Relaxed structures: I4/mmm PbF4(001) on R-3 CaSnF6(11-20)

5 cells of PbF4(001) on 2 of CaSnF6(11-20), with [110] along [1-10-1]; the film is strained by +2.2% and −2.9% in the plane and +0.2% along its normal. The learned potential PET-MAD placed the film on the substrate, for up to three pairs of terminations. DFT then relaxed up to 6 Å on each side of the interface, with the rest of the substrate held and the rest of the film rigid, and the same atoms of each slab alone.

The interface (14 Ca, 184 F, 25 Pb and 14 Sn atoms), relaxed in r2SCAN+rVV10:
237
Lattice="5.8886 0 0 2.6768 15.4503 0 0 0 51.2" pbc="T T F"
F 5.75 2.281 6.53
F 7.088 10.006 6.53
F 2.414 3.147 6.967
F 6.74 5.522 6.961
F 3.753 10.872 6.967
F 8.079 13.247 6.961
Ca 5.861 0.171 7.686
Sn 0.735 3.66 7.744
Ca 7.199 7.896 7.686
Sn 2.073 11.385 7.744
F 4.878 4.221 8.462
F 6.216 11.946 8.462
F 3.23 7.224 8.579
F 4.568 14.949 8.579
F 0.546 1.98 8.881
F 1.885 9.706 8.881
F 1.681 4.425 9.329
F 5.906 7.121 9.275
F 3.019 12.15 9.329
F 7.244 14.846 9.275
F 3.313 1.72 9.454
F 4.652 9.446 9.454
Sn 4.259 7.683 10.227
Sn 5.597 15.408 10.227
Ca 3.604 3.784 10.26
Ca 4.942 11.509 10.26
F 3.997 5.879 10.941
F 5.335 13.604 10.941
F 1.267 0.508 11.131
F 2.606 8.234 11.131
F 5.514 3.269 11.354
F 6.853 10.994 11.354
F 3.994 0.483 11.795
F 5.333 8.209 11.795
F 2.376 3.267 12.114
F 6.863 5.648 12.121
F 3.715 10.992 12.114
F 8.201 13.373 12.121
Ca 0 0 12.915
Sn 0.669 3.863 12.915
Ca 1.338 7.725 12.915
Sn 2.008 11.588 12.915
F 0.364 2.077 13.709
F 4.851 4.458 13.716
F 1.703 9.803 13.709
F 6.189 12.183 13.716
F 3.274 7.136 13.908
F 4.612 14.861 13.908
F 1.678 4.452 14.51
F 3.017 12.177 14.51
F 3.249 1.785 14.709
F 5.99 7.13 14.702
F 4.588 9.51 14.709
F 7.328 14.855 14.702
Sn 2.944 0 15.503
Ca 3.614 3.863 15.503
Sn 4.283 7.725 15.503
Ca 4.952 11.588 15.503
F 1.237 0.595 16.304
F 3.978 5.94 16.297
F 2.576 8.32 16.304
F 5.316 13.665 16.297
F 5.549 3.273 16.496
F 6.887 10.998 16.496
F 3.953 0.59 17.098
F 5.292 8.315 17.098
F 2.376 3.267 17.29
F 6.863 5.648 17.297
F 3.715 10.992 17.29
F 8.201 13.373 17.297
Ca 0 0 18.091
Sn 0.669 3.863 18.091
Ca 1.338 7.725 18.091
Sn 2.008 11.588 18.091
F 0.421 2.065 18.866
F 1.736 9.794 18.857
F 6.19 12.148 18.909
F 4.878 4.395 18.976
F 3.302 7.168 19.06
F 4.624 14.95 19.144
F 1.712 4.461 19.656
F 3.005 12.21 19.672
F 6.058 7.317 19.925
F 4.481 9.589 19.873
F 7.339 14.888 19.881
F 3.308 1.832 20.069
Sn 4.278 7.804 20.641
Sn 2.987 0.017 20.737
Ca 4.892 11.63 20.718
Ca 3.549 3.96 20.868
F 4.284 6.004 21.393
F 2.547 8.162 21.507
F 6.87 10.913 21.483
F 5.391 13.652 21.468
F 1.279 0.459 21.615
F 5.578 3.589 21.812
F 5.234 8.376 22.275
F 4.017 0.401 22.38
F 1.966 5.303 22.404
F 3.625 10.818 22.433
F 2.417 2.866 22.547
F 2.462 13.178 22.591
Ca 7.048 7.379 23.081
Sn 7.776 11.354 23.166
Sn 0.886 3.839 23.349
Ca 2.727 15.31 23.366
F 5.809 5.551 23.767
F 6.098 2.026 23.853
F 7.495 9.518 23.855
F 6.143 12.052 23.915
F 1.776 0.074 25.04
F 4.578 3.703 24.98
F 4.587 9.56 25.024
F 2.713 11.829 24.979
F 1.601 3.914 25.149
F 2.117 6.766 25.076
F 7.697 14.217 25.154
F 6.314 11.229 26.582
F 3.468 1.875 26.715
Pb 7.71 12.839 26.691
F 0.43 1.916 26.831
F 6.304 8.169 26.804
Pb 4.872 3.53 26.911
Pb 1.977 0.402 27.021
F 6.128 5.276 26.977
Pb 4.78 9.761 26.968
F 6.01 14.234 27.037
F 3.332 5.072 27.069
Pb 1.881 6.623 27.069
F 3.346 8.15 27.09
F 3.355 11.303 27.254
F 3.256 14.306 27.309
F 7.49 12.674 28.665
F 4.9 0.491 28.889
F 4.884 3.445 28.873
F 1.901 3.56 28.882
F 4.787 6.639 28.893
F 1.857 9.646 28.893
F 4.963 9.717 28.926
F 4.716 12.805 28.91
F 2.013 0.64 28.984
F 1.803 6.602 29.042
Pb 4.919 0.454 30.864
F 0.48 1.993 30.863
F 3.417 1.995 30.865
Pb 1.921 3.544 30.864
F 3.371 5.083 30.863
F 6.308 5.085 30.865
Pb 4.812 6.634 30.864
F 3.31 8.175 30.865
F 6.262 8.174 30.863
Pb 1.814 9.724 30.864
F 3.264 11.264 30.863
F 6.201 11.265 30.865
Pb 4.705 12.814 30.864
F 3.203 14.355 30.865
F 6.155 14.354 30.863
F 1.973 0.45 32.734
F 4.864 3.541 32.734
F 1.866 6.631 32.734
F 4.757 9.721 32.734
F 7.648 12.811 32.734
F 4.918 0.451 32.847
F 1.921 3.541 32.847
F 4.811 6.631 32.847
F 1.814 9.721 32.847
F 4.704 12.811 32.847
Pb 1.975 0.454 34.717
F 0.473 1.995 34.717
F 3.425 1.993 34.716
Pb 4.865 3.544 34.717
F 3.363 5.085 34.717
F 6.315 5.083 34.716
Pb 1.868 6.634 34.717
F 3.317 8.174 34.716
F 6.254 8.175 34.717
Pb 4.758 9.724 34.717
F 3.256 11.265 34.717
F 6.208 11.264 34.716
Pb 7.649 12.814 34.717
F 3.211 14.354 34.716
F 6.147 14.355 34.717
F 4.918 0.45 36.587
F 1.92 3.541 36.587
F 4.811 6.631 36.587
F 1.813 9.721 36.587
F 4.704 12.811 36.587
F 1.974 0.451 36.699
F 4.865 3.541 36.699
F 1.867 6.631 36.699
F 4.758 9.721 36.699
F 7.649 12.811 36.699
Pb 4.919 0.454 38.569
F 0.48 1.993 38.568
F 3.417 1.995 38.57
Pb 1.921 3.544 38.569
F 3.371 5.083 38.568
F 6.308 5.085 38.57
Pb 4.812 6.634 38.569
F 3.31 8.175 38.57
F 6.262 8.174 38.568
Pb 1.814 9.724 38.569
F 3.264 11.264 38.568
F 6.201 11.265 38.57
Pb 4.705 12.814 38.569
F 3.203 14.355 38.57
F 6.155 14.354 38.568
F 4.918 0.451 40.544
F 1.92 3.541 40.544
F 4.811 6.631 40.544
F 1.813 9.721 40.544
F 4.704 12.811 40.544
F 1.971 0.449 40.598
F 4.862 3.539 40.598
F 1.864 6.629 40.598
F 4.755 9.719 40.598
F 7.646 12.809 40.598
Pb 1.971 0.451 42.568
F 0.48 2.004 42.612
F 3.432 1.98 42.605
Pb 4.862 3.541 42.568
F 3.371 5.094 42.612
F 6.323 5.07 42.605
Pb 1.864 6.631 42.568
F 3.325 8.16 42.605
F 6.262 8.184 42.612
Pb 4.755 9.722 42.568
F 6.216 11.25 42.605
F 3.264 11.274 42.612
Pb 7.646 12.812 42.568
F 3.218 14.34 42.605
F 6.155 14.364 42.612
F 1.961 0.452 44.524
F 4.852 3.542 44.524
F 1.854 6.632 44.524
F 4.745 9.722 44.524
F 7.636 12.812 44.524

The strained slab of I4/mmm PbF4(001) alone (100 F and 25 Pb atoms), relaxed in r2SCAN+rVV10:
125
Lattice="5.8886 0 0 2.6768 15.4503 0 0 0 33.6" pbc="T T F"
F 1.934 0.484 7.12
F 4.824 3.574 7.119
F 1.827 6.664 7.12
F 4.718 9.754 7.12
F 7.608 12.845 7.12
F 0.443 2.033 9.026
F 3.388 2.023 9.035
F 3.334 5.123 9.026
F 6.279 5.113 9.035
F 3.281 8.203 9.035
F 6.224 8.213 9.026
F 3.226 11.303 9.026
F 6.172 11.293 9.035
F 3.174 14.383 9.035
F 6.117 14.393 9.026
Pb 1.937 0.483 9.072
Pb 4.828 3.574 9.072
Pb 1.83 6.663 9.072
Pb 4.721 9.754 9.072
Pb 7.612 12.844 9.072
F 1.939 0.481 11.044
F 4.887 0.483 10.963
F 1.889 3.573 10.963
F 4.83 3.571 11.044
F 1.832 6.661 11.044
F 4.78 6.663 10.963
F 1.782 9.754 10.963
F 4.723 9.751 11.044
F 4.673 12.844 10.963
F 7.613 12.841 11.044
Pb 4.886 0.486 12.937
F 0.447 2.026 12.935
F 3.384 2.028 12.937
Pb 1.888 3.576 12.937
F 3.338 5.116 12.935
F 6.274 5.118 12.937
Pb 4.779 6.666 12.937
F 3.277 8.208 12.937
F 6.229 8.206 12.935
Pb 1.781 9.756 12.937
F 3.231 11.296 12.935
F 6.167 11.298 12.937
Pb 4.672 12.846 12.937
F 3.17 14.388 12.937
F 6.121 14.386 12.935
F 1.94 0.483 14.807
F 4.831 3.573 14.807
F 1.833 6.663 14.807
F 4.724 9.753 14.807
F 7.614 12.843 14.807
F 4.885 0.483 14.919
F 1.887 3.573 14.919
F 4.778 6.663 14.919
F 1.78 9.753 14.919
F 4.671 12.843 14.919
Pb 1.941 0.486 16.789
F 0.439 2.028 16.79
F 3.391 2.026 16.788
Pb 4.832 3.576 16.789
F 3.33 5.118 16.79
F 6.282 5.116 16.788
Pb 1.834 6.666 16.789
F 3.284 8.206 16.788
F 6.221 8.208 16.79
Pb 4.725 9.756 16.789
F 3.223 11.298 16.79
F 6.175 11.296 16.788
Pb 7.616 12.846 16.789
F 3.177 14.386 16.788
F 6.114 14.388 16.79
F 4.884 0.483 18.659
F 1.886 3.573 18.659
F 4.777 6.663 18.659
F 1.779 9.753 18.659
F 4.67 12.843 18.659
F 1.941 0.483 18.772
F 4.832 3.573 18.772
F 1.834 6.663 18.772
F 4.725 9.753 18.772
F 7.615 12.843 18.772
Pb 4.886 0.486 20.642
F 0.447 2.026 20.641
F 3.384 2.028 20.642
Pb 1.888 3.576 20.642
F 3.338 5.116 20.641
F 6.274 5.118 20.642
Pb 4.779 6.666 20.642
F 3.277 8.208 20.642
F 6.229 8.206 20.641
Pb 1.781 9.756 20.642
F 3.231 11.296 20.641
F 6.167 11.298 20.642
Pb 4.672 12.846 20.642
F 3.17 14.388 20.642
F 6.121 14.386 20.641
F 4.885 0.483 22.616
F 1.887 3.574 22.616
F 4.777 6.664 22.616
F 1.78 9.754 22.616
F 4.67 12.844 22.616
F 1.938 0.481 22.67
F 4.829 3.571 22.67
F 1.831 6.662 22.67
F 4.722 9.752 22.67
F 7.613 12.842 22.67
Pb 1.938 0.484 24.641
Pb 4.829 3.574 24.641
Pb 1.831 6.664 24.641
Pb 4.722 9.754 24.641
Pb 7.613 12.844 24.641
F 0.447 2.036 24.685
F 3.399 2.012 24.677
F 3.338 5.126 24.685
F 6.29 5.102 24.677
F 3.292 8.192 24.677
F 6.229 8.216 24.685
F 3.231 11.306 24.685
F 6.183 11.282 24.677
F 3.185 14.372 24.677
F 6.122 14.396 24.685
F 1.928 0.484 26.597
F 4.819 3.575 26.597
F 1.821 6.665 26.597
F 4.712 9.755 26.597
F 7.603 12.845 26.597
